Relaxed structures from a DFT study of the gas-phase oxygen transfer Ru(tmm)(CO)2 + N2O → RuO(tmm)(CO)2 + N2; tmm: trimethylenemethane

They can include metastable forms and fragments. Learned potentials proposed many of the starting structures.

A free molecule (6 C, 6 H, 3 O and 1 Ru atoms, triplet), relaxed in ωB97X-D3(BJ):
16
pbc="F F F"
Ru -0.313 0.229 0.727
C 0.753 -1.579 0.088
H 0.227 -2.493 0.379
H 1.834 -1.574 0.261
C 0.225 -0.792 -0.993
C 0.867 0.479 -1.172
H 1.951 0.538 -1.041
H 0.44 1.18 -1.896
C -1.212 -0.744 -1.023
H -1.773 -1.643 -0.754
H -1.698 -0.074 -1.738
C 1.136 0.887 1.867
O 2.025 1.255 2.472
C -1.28 1.917 0.499
O -1.826 2.892 0.293
O -1.357 -0.479 2.031

A free molecule (6 C, 6 H, 3 O and 1 Ru atoms, singlet), relaxed in ωB97X-D3(BJ):
16
pbc="F F F"
Ru 0.258 -0.209 0.768
C 1.333 -0.014 -1.138
H 2.232 0.6 -1.036
H 1.446 -0.938 -1.712
C 0.048 0.631 -1.115
C -1.07 -0.263 -1.059
H -1.025 -1.19 -1.639
H -2.069 0.16 -0.919
C -0.024 1.74 -0.203
H -0.993 2.217 -0.031
H 0.853 2.384 -0.086
C 0.405 -2.16 0.842
O 0.461 -3.295 0.804
C -1.259 -0.008 1.988
O -2.187 0.132 2.63
O 1.589 0.214 1.907

The reactants' complex (6 C, 6 H, 2 N, 3 O and 1 Ru atoms, singlet), relaxed in ωB97X-D3(BJ):
18
pbc="F F F"
Ru -0.103 -0.347 0.386
C -1.15 -0.736 -1.439
H -2.232 -0.58 -1.405
H -0.835 -1.633 -1.982
C -0.294 0.431 -1.497
C -0.738 1.497 -0.648
H -0.074 2.356 -0.499
H -1.808 1.718 -0.604
C 1.101 0.111 -1.407
H 1.816 0.93 -1.279
H 1.474 -0.757 -1.959
C 0.533 -2.134 0.626
O 0.881 -3.222 0.685
C -1.633 -0.499 1.522
O -2.601 -0.593 2.124
N 1.18 0.595 1.767
N 1.874 1.141 2.445
O 2.609 1.721 3.164
